Relaxed structures from a DFT study of the aqueous cleavage of the Ge-H bond of GeH(GeH3)2-H (a cluster model of germanium) by H2F3⁻; 3 further explicit waters

They can include metastable forms and fragments. Learned potentials proposed many of the starting structures.

The reactants' complex (3 F, 3 Ge, 16 H and 3 O atoms, charge -1, singlet), relaxed in B3LYP-D4 in a continuum of water:
25
pbc="F F F"
Ge 0.116 -2.627 -1.312
Ge -0.344 -0.342 -2.016
Ge 1.738 0.846 -2.455
H -1.159 0.401 -0.939
F -0.988 -2.03 4.162
F -1.92 2.756 1.046
F -2.845 0.759 1.653
O 0.716 2.634 0.737
O 1.342 0.041 1.337
O -1.025 -1.13 1.922
H 0.679 -3.438 -2.499
H 1.167 -2.649 -0.184
H -1.156 -3.341 -0.806
H -1.199 -0.366 -3.305
H 2.289 0.486 -3.85
H 2.806 0.468 -1.407
H 1.538 2.378 -2.396
H -1.003 -1.636 3.221
H -2.385 1.763 1.344
H 0.91 2.858 -0.187
H -0.268 2.697 0.816
H 1.149 0.976 1.07
H 1.709 -0.376 0.541
H -0.156 -0.704 1.693
H -1.712 -0.423 1.815

The products' complex (3 F, 3 Ge, 16 H and 3 O atoms, charge -1, singlet), relaxed in B3LYP-D4 in a continuum of water:
25
pbc="F F F"
Ge -1.329 -1.083 1.541
Ge 0.931 -0.208 1.824
Ge 1.28 2.182 2.124
H 3.582 -0.197 -0.884
F -2.974 -0.001 -2.513
F 1.234 -0.799 3.585
F -1.686 -1.785 -3.12
O 0.734 0.575 -0.562
O 0.738 -1.749 -2.038
O -1.758 1.711 -0.886
H -1.608 -2.144 2.627
H -2.356 0.057 1.705
H -1.523 -1.724 0.155
H 2.069 -1.007 1.163
H 0.086 2.96 1.539
H 2.565 2.638 1.404
H 1.405 2.524 3.624
H 4.189 -0.221 -1.342
H -2.332 -0.893 -2.816
H 0.729 -0.245 -1.112
H -0.154 0.988 -0.698
H -0.167 -1.803 -2.434
H 0.77 -2.471 -1.392
H -2.243 1.079 -1.473
H -2.181 1.616 -0.019
